Relaxed structures: P63/mmc Mo2GaC(0001) on Fm-3m Cu(111)

9 cells of Mo2GaC(0001) on 13 of Cu(111), with [2-1-10] along [3-41]; the film is strained by −0.4% and −0.4% in the plane and +0.5% along its normal. The learned potential PET-MAD placed the film on the substrate, for up to three pairs of terminations. DFT then relaxed up to 6 Å on each side of the interface, with the rest of the substrate held and the rest of the film rigid, and the same atoms of each slab alone.

The interface (18 C, 78 Cu, 18 Ga and 36 Mo atoms), relaxed in r2SCAN+rVV10:
150
Lattice="-2.5239 8.7432 0 -6.3098 -6.5574 0 0 0 38.4" pbc="T T F"
Cu -6.309 -3.648 7.47
Cu -3.785 -3.648 7.47
Cu -7.571 -1.462 7.47
Cu -5.047 -1.462 7.47
Cu -2.523 -1.462 7.47
Cu -6.309 0.724 7.47
Cu -3.785 0.724 7.47
Cu -1.261 0.724 7.47
Cu -7.571 2.909 7.47
Cu -5.047 2.909 7.47
Cu -2.523 2.909 7.47
Cu -3.785 5.095 7.47
Cu -2.523 7.281 7.47
Cu -6.31 -5.106 9.498
Cu -5.048 -2.92 9.498
Cu -6.31 -0.734 9.498
Cu -3.786 -0.734 9.498
Cu -1.262 -0.734 9.498
Cu -7.572 1.452 9.498
Cu -5.048 1.452 9.498
Cu -2.524 1.452 9.498
Cu -6.31 3.638 9.498
Cu -3.786 3.638 9.498
Cu -1.262 3.638 9.498
Cu -5.048 5.823 9.498
Cu -2.524 5.823 9.498
Cu -5.043 -4.369 11.53
Cu -6.305 -2.184 11.53
Cu -3.781 -2.184 11.53
Cu -7.567 0.002 11.53
Cu -5.043 0.002 11.53
Cu -2.519 0.002 11.53
Cu -8.829 2.188 11.53
Cu -6.305 2.188 11.53
Cu -3.781 2.188 11.53
Cu -1.257 2.188 11.53
Cu -5.043 4.374 11.53
Cu -2.519 4.374 11.53
Cu -3.781 6.559 11.53
Cu -6.31 -3.627 13.614
Cu -3.787 -3.635 13.611
Cu -5.046 -1.45 13.61
Cu -2.516 -1.458 13.593
Cu -7.566 -1.428 13.596
Cu -6.326 0.736 13.572
Cu -3.779 0.728 13.556
Cu -1.256 0.735 13.575
Cu -7.593 2.928 13.596
Cu -5.064 2.929 13.558
Cu -2.515 2.944 13.558
Cu -3.782 5.132 13.572
Cu -2.528 7.302 13.585
Cu -5.045 1.441 15.54
Cu -3.822 3.691 15.548
Cu -3.708 -0.727 15.632
Cu -7.59 1.451 15.645
Cu -2.498 1.512 15.551
Cu -6.368 3.605 15.641
Cu -1.277 3.745 15.648
Cu -6.354 -5.066 15.689
Cu -5.041 -2.898 15.683
Cu -6.273 -0.684 15.679
Cu -1.238 -0.702 15.651
Cu -5.041 5.816 15.681
Cu -2.539 5.878 15.657
Cu -3.803 2.228 17.45
Cu -4.788 -0.029 17.683
Cu -2.329 0.241 17.686
Cu -6.233 1.939 17.666
Cu -1.337 2.462 17.717
Cu -5.239 4.226 17.7
Cu -2.788 4.46 17.692
Cu -5.135 -4.372 17.768
Cu -3.73 -2.215 17.758
Cu -6.252 -2.101 17.767
Cu -7.587 -0.1 17.764
Cu -8.713 2.203 17.768
Cu -3.845 6.673 17.772
Mo -2.887 -0.786 19.945
Mo -5.894 -0.025 19.945
Mo -3.714 2.166 19.913
Mo -6.718 2.926 19.948
Mo -1.589 4.383 19.949
Mo -4.543 5.139 19.95
Mo -4.984 -2.924 19.982
Mo -0.752 1.4 19.951
Mo -2.473 7.268 19.969
C -5.409 1.695 21.033
C -3.306 3.871 21.045
C -6.679 -3.427 21.086
C -4.582 -1.208 21.086
C -7.534 -0.494 21.129
C -2.467 0.956 21.057
C -8.349 2.401 21.129
C -6.23 4.608 21.085
C -4.14 6.805 21.129
Mo -4.154 0.484 22.247
Mo -4.982 3.382 22.243
Mo -5.406 -4.617 22.289
Mo -3.313 -2.434 22.289
Mo -6.25 -1.708 22.292
Mo -1.218 -0.242 22.297
Mo -7.076 1.215 22.293
Mo -2.051 2.655 22.254
Mo -2.886 5.556 22.295
Ga -4.99 -2.928 24.373
Ga -2.887 -0.742 24.373
Ga -5.831 -0.014 24.373
Ga -0.783 1.444 24.373
Ga -3.728 2.172 24.373
Ga -6.673 2.901 24.373
Ga -1.625 4.358 24.373
Ga -4.569 5.087 24.373
Ga -2.466 7.272 24.373
Mo -5.411 -4.624 26.477
Mo -3.308 -2.438 26.477
Mo -6.252 -1.71 26.477
Mo -1.204 -0.252 26.477
Mo -4.149 0.476 26.477
Mo -7.093 1.205 26.477
Mo -2.046 2.662 26.477
Mo -4.99 3.391 26.477
Mo -2.887 5.576 26.477
C -6.675 -3.41 27.669
C -4.571 -1.224 27.669
C -7.516 -0.496 27.669
C -2.468 0.961 27.669
C -5.412 1.69 27.669
C -8.357 2.419 27.669
C -3.309 3.876 27.669
C -6.254 4.604 27.669
C -4.151 6.79 27.669
Mo -4.988 -2.923 28.84
Mo -2.885 -0.737 28.84
Mo -5.83 -0.008 28.84
Mo -0.782 1.449 28.84
Mo -3.726 2.177 28.84
Mo -6.671 2.906 28.84
Mo -1.623 4.363 28.84
Mo -4.568 5.092 28.84
Mo -2.464 7.277 28.84
Ga -5.412 -4.625 30.932
Ga -3.308 -2.44 30.932
Ga -6.253 -1.711 30.932
Ga -1.205 -0.254 30.932
Ga -4.149 0.475 30.932
Ga -7.094 1.203 30.932
Ga -2.046 2.661 30.932
Ga -4.991 3.389 30.932
Ga -2.888 5.575 30.932

The strained slab of P63/mmc Mo2GaC(0001) alone (18 C, 18 Ga and 36 Mo atoms), relaxed in r2SCAN+rVV10:
72
Lattice="-2.5239 8.7432 0 -6.3098 -6.5574 0 0 0 25.6" pbc="T T F"
Mo -4.982 -2.953 7.337
Mo -2.879 -0.767 7.337
Mo -5.823 -0.038 7.337
Mo -0.775 1.419 7.337
Mo -3.72 2.147 7.337
Mo -6.664 2.876 7.337
Mo -1.617 4.333 7.337
Mo -4.561 5.062 7.337
Mo -2.458 7.248 7.337
C -6.661 -3.426 8.447
C -4.558 -1.241 8.447
C -7.503 -0.512 8.447
C -2.455 0.945 8.447
C -5.399 1.674 8.447
C -8.344 2.402 8.447
C -3.296 3.86 8.447
C -6.241 4.588 8.447
C -4.137 6.774 8.447
Mo -5.396 -4.625 9.649
Mo -3.292 -2.439 9.649
Mo -6.237 -1.711 9.649
Mo -1.189 -0.254 9.649
Mo -4.134 0.475 9.649
Mo -7.078 1.204 9.649
Mo -2.03 2.661 9.649
Mo -4.975 3.389 9.649
Mo -2.872 5.575 9.649
Ga -4.98 -2.948 11.741
Ga -2.877 -0.762 11.741
Ga -5.821 -0.034 11.741
Ga -0.773 1.424 11.741
Ga -3.718 2.152 11.741
Ga -6.663 2.881 11.741
Ga -1.615 4.338 11.741
Ga -4.559 5.067 11.741
Ga -2.456 7.252 11.741
Mo -5.401 -4.644 13.846
Mo -3.298 -2.458 13.846
Mo -6.242 -1.73 13.846
Mo -1.194 -0.273 13.846
Mo -4.139 0.456 13.846
Mo -7.084 1.185 13.846
Mo -2.036 2.642 13.846
Mo -4.98 3.37 13.846
Mo -2.877 5.556 13.846
C -6.665 -3.43 15.038
C -4.561 -1.244 15.038
C -7.506 -0.516 15.038
C -2.458 0.941 15.038
C -5.403 1.67 15.038
C -8.347 2.399 15.038
C -3.299 3.856 15.038
C -6.244 4.584 15.038
C -4.141 6.77 15.038
Mo -4.978 -2.943 16.208
Mo -2.875 -0.757 16.208
Mo -5.82 -0.029 16.208
Mo -0.772 1.429 16.208
Mo -3.716 2.157 16.208
Mo -6.661 2.886 16.208
Mo -1.613 4.343 16.208
Mo -4.558 5.072 16.208
Mo -2.454 7.257 16.208
Ga -5.402 -4.646 18.3
Ga -3.298 -2.46 18.3
Ga -6.243 -1.731 18.3
Ga -1.195 -0.274 18.3
Ga -4.14 0.455 18.3
Ga -7.084 1.183 18.3
Ga -2.036 2.64 18.3
Ga -4.981 3.369 18.3
Ga -2.878 5.555 18.3

The interface (18 C, 78 Cu, 18 Ga and 36 Mo atoms), relaxed in r2SCAN+rVV10:
150
Lattice="-2.5239 8.7432 0 -6.3098 -6.5574 0 0 0 38.4" pbc="T T F"
Cu -6.309 -3.648 7.554
Cu -3.785 -3.648 7.554
Cu -7.571 -1.462 7.554
Cu -5.047 -1.462 7.554
Cu -2.523 -1.462 7.554
Cu -6.309 0.724 7.554
Cu -3.785 0.724 7.554
Cu -1.261 0.724 7.554
Cu -7.571 2.909 7.554
Cu -5.047 2.909 7.554
Cu -2.523 2.909 7.554
Cu -3.785 5.095 7.554
Cu -2.523 7.281 7.554
Cu -6.31 -5.106 9.581
Cu -5.048 -2.92 9.581
Cu -6.31 -0.734 9.581
Cu -3.786 -0.734 9.581
Cu -1.262 -0.734 9.581
Cu -7.572 1.452 9.581
Cu -5.048 1.452 9.581
Cu -2.524 1.452 9.581
Cu -6.31 3.638 9.581
Cu -3.786 3.638 9.581
Cu -1.262 3.638 9.581
Cu -5.048 5.823 9.581
Cu -2.524 5.823 9.581
Cu -5.043 -4.369 11.614
Cu -6.305 -2.184 11.614
Cu -3.781 -2.184 11.614
Cu -7.567 0.002 11.614
Cu -5.043 0.002 11.614
Cu -2.519 0.002 11.614
Cu -8.829 2.188 11.614
Cu -6.305 2.188 11.614
Cu -3.781 2.188 11.614
Cu -1.257 2.188 11.614
Cu -5.043 4.374 11.614
Cu -2.519 4.374 11.614
Cu -3.781 6.559 11.614
Cu -6.319 -3.637 13.645
Cu -3.781 -3.636 13.648
Cu -5.054 -1.433 13.645
Cu -3.787 0.746 13.649
Cu -5.047 2.919 13.65
Cu -2.531 2.923 13.649
Cu -7.584 -1.435 13.666
Cu -2.521 -1.446 13.67
Cu -6.32 0.75 13.669
Cu -1.271 0.73 13.671
Cu -7.581 2.912 13.666
Cu -3.784 5.108 13.675
Cu -2.532 7.294 13.7
Cu -5.053 -2.888 15.634
Cu -6.314 -5.097 15.693
Cu -6.338 -0.695 15.693
Cu -3.796 -0.678 15.674
Cu -5.051 1.478 15.704
Cu -2.537 1.487 15.704
Cu -6.299 3.654 15.669
Cu -3.802 3.653 15.709
Cu -1.29 3.655 15.666
Cu -5.043 5.865 15.703
Cu -1.265 -0.695 15.776
Cu -7.579 1.468 15.769
Cu -2.549 5.849 15.774
Cu -5.022 -4.328 17.64
Cu -6.333 -2.205 17.632
Cu -3.83 -2.13 17.653
Cu -5.105 -0.017 17.747
Cu -1.224 2.194 17.73
Cu -2.557 0.056 17.791
Cu -6.29 2.214 17.786
Cu -3.804 2.196 17.843
Cu -2.553 4.343 17.786
Cu -5.076 4.443 17.753
Cu -7.605 -0.051 17.891
Cu -8.78 2.229 17.894
Cu -3.845 6.622 17.907
Ga -5.734 -4.687 19.869
Ga -3.201 -2.677 19.873
Ga -6.167 -1.5 19.876
Ga -1.299 -0.365 19.916
Ga -4.041 0.472 19.881
Ga -7.179 1.273 19.919
Ga -2.175 2.773 19.878
Ga -5.095 3.255 19.882
Ga -2.823 5.584 19.916
Mo -6.709 -3.397 21.979
Mo -4.582 -1.225 21.985
Mo -7.543 -0.482 22.018
Mo -2.491 0.958 22.004
Mo -5.446 1.685 22.004
Mo -8.406 2.412 22.023
Mo -3.336 3.88 22.002
Mo -6.286 4.585 21.987
Mo -4.172 6.774 22.025
C -5.02 -2.931 23.149
C -2.91 -0.744 23.173
C -5.846 -0.022 23.172
C -0.816 1.461 23.175
C -3.757 2.172 23.171
C -6.708 2.893 23.174
C -1.656 4.362 23.174
C -4.614 5.071 23.176
C -2.496 7.27 23.195
Mo -5.447 -4.625 24.349
Mo -6.274 -1.718 24.349
Mo -3.343 -2.454 24.351
Mo -1.235 -0.255 24.366
Mo -4.17 0.465 24.354
Mo -7.117 1.194 24.365
Mo -2.076 2.663 24.354
Mo -5.024 3.374 24.354
Mo -2.919 5.562 24.366
Ga -6.702 -3.415 26.445
Ga -4.599 -1.229 26.445
Ga -7.544 -0.5 26.445
Ga -2.496 0.957 26.445
Ga -5.441 1.685 26.445
Ga -8.385 2.414 26.445
Ga -3.337 3.871 26.445
Ga -6.282 4.6 26.445
Ga -4.178 6.786 26.445
Mo -5.439 -4.628 28.534
Mo -3.335 -2.443 28.534
Mo -6.28 -1.714 28.534
Mo -1.232 -0.257 28.534
Mo -4.177 0.472 28.534
Mo -7.121 1.2 28.534
Mo -2.074 2.657 28.534
Mo -5.018 3.386 28.534
Mo -2.915 5.572 28.534
C -5.02 -2.927 29.778
C -2.916 -0.741 29.778
C -5.861 -0.012 29.778
C -0.813 1.445 29.778
C -3.758 2.173 29.778
C -6.702 2.902 29.778
C -1.654 4.359 29.778
C -4.599 5.088 29.778
C -2.496 7.274 29.778
Mo -6.7 -3.413 30.885
Mo -4.596 -1.227 30.885
Mo -7.541 -0.499 30.885
Mo -2.493 0.958 30.885
Mo -5.438 1.687 30.885
Mo -8.382 2.415 30.885
Mo -3.334 3.873 30.885
Mo -6.279 4.601 30.885
Mo -4.176 6.787 30.885

The strained slab of P63/mmc Mo2GaC(0001) alone (18 C, 18 Ga and 36 Mo atoms), relaxed in r2SCAN+rVV10:
72
Lattice="-2.5239 8.7432 0 -6.3098 -6.5574 0 0 0 24" pbc="T T F"
Ga -5.438 -4.667 6.468
Ga -3.334 -2.481 6.468
Ga -6.279 -1.753 6.468
Ga -1.231 -0.296 6.468
Ga -4.176 0.433 6.468
Ga -7.12 1.162 6.468
Ga -2.072 2.619 6.468
Ga -5.017 3.347 6.468
Ga -2.914 5.533 6.468
Mo -6.701 -3.456 8.607
Mo -4.598 -1.27 8.607
Mo -7.542 -0.542 8.607
Mo -2.494 0.916 8.607
Mo -5.439 1.644 8.607
Mo -8.383 2.373 8.607
Mo -3.336 3.83 8.607
Mo -6.28 4.559 8.607
Mo -4.177 6.744 8.607
C -5.018 -2.969 9.782
C -2.915 -0.783 9.782
C -5.859 -0.055 9.782
C -0.811 1.402 9.782
C -3.756 2.131 9.782
C -6.701 2.859 9.782
C -1.653 4.317 9.782
C -4.597 5.045 9.782
C -2.494 7.231 9.782
Mo -5.439 -4.669 10.963
Mo -3.335 -2.483 10.963
Mo -6.28 -1.754 10.963
Mo -1.232 -0.297 10.963
Mo -4.176 0.432 10.963
Mo -7.121 1.16 10.963
Mo -2.073 2.617 10.963
Mo -5.018 3.346 10.963
Mo -2.914 5.532 10.963
Ga -6.7 -3.45 13.058
Ga -4.597 -1.264 13.058
Ga -7.541 -0.536 13.058
Ga -2.494 0.921 13.058
Ga -5.438 1.65 13.058
Ga -8.383 2.379 13.058
Ga -3.335 3.836 13.058
Ga -6.279 4.564 13.058
Ga -4.176 6.75 13.058
Mo -5.436 -4.664 15.147
Mo -3.333 -2.478 15.147
Mo -6.278 -1.75 15.147
Mo -1.23 -0.292 15.147
Mo -4.174 0.436 15.147
Mo -7.119 1.165 15.147
Mo -2.071 2.622 15.147
Mo -5.016 3.351 15.147
Mo -2.912 5.536 15.147
C -5.017 -2.962 16.391
C -2.914 -0.777 16.391
C -5.859 -0.048 16.391
C -0.811 1.409 16.391
C -3.755 2.138 16.391
C -6.7 2.866 16.391
C -1.652 4.324 16.391
C -4.597 5.052 16.391
C -2.493 7.238 16.391
Mo -6.697 -3.449 17.498
Mo -4.594 -1.263 17.498
Mo -7.538 -0.534 17.498
Mo -2.491 0.923 17.498
Mo -5.435 1.651 17.498
Mo -8.38 2.38 17.498
Mo -3.332 3.837 17.498
Mo -6.277 4.566 17.498
Mo -4.173 6.752 17.498
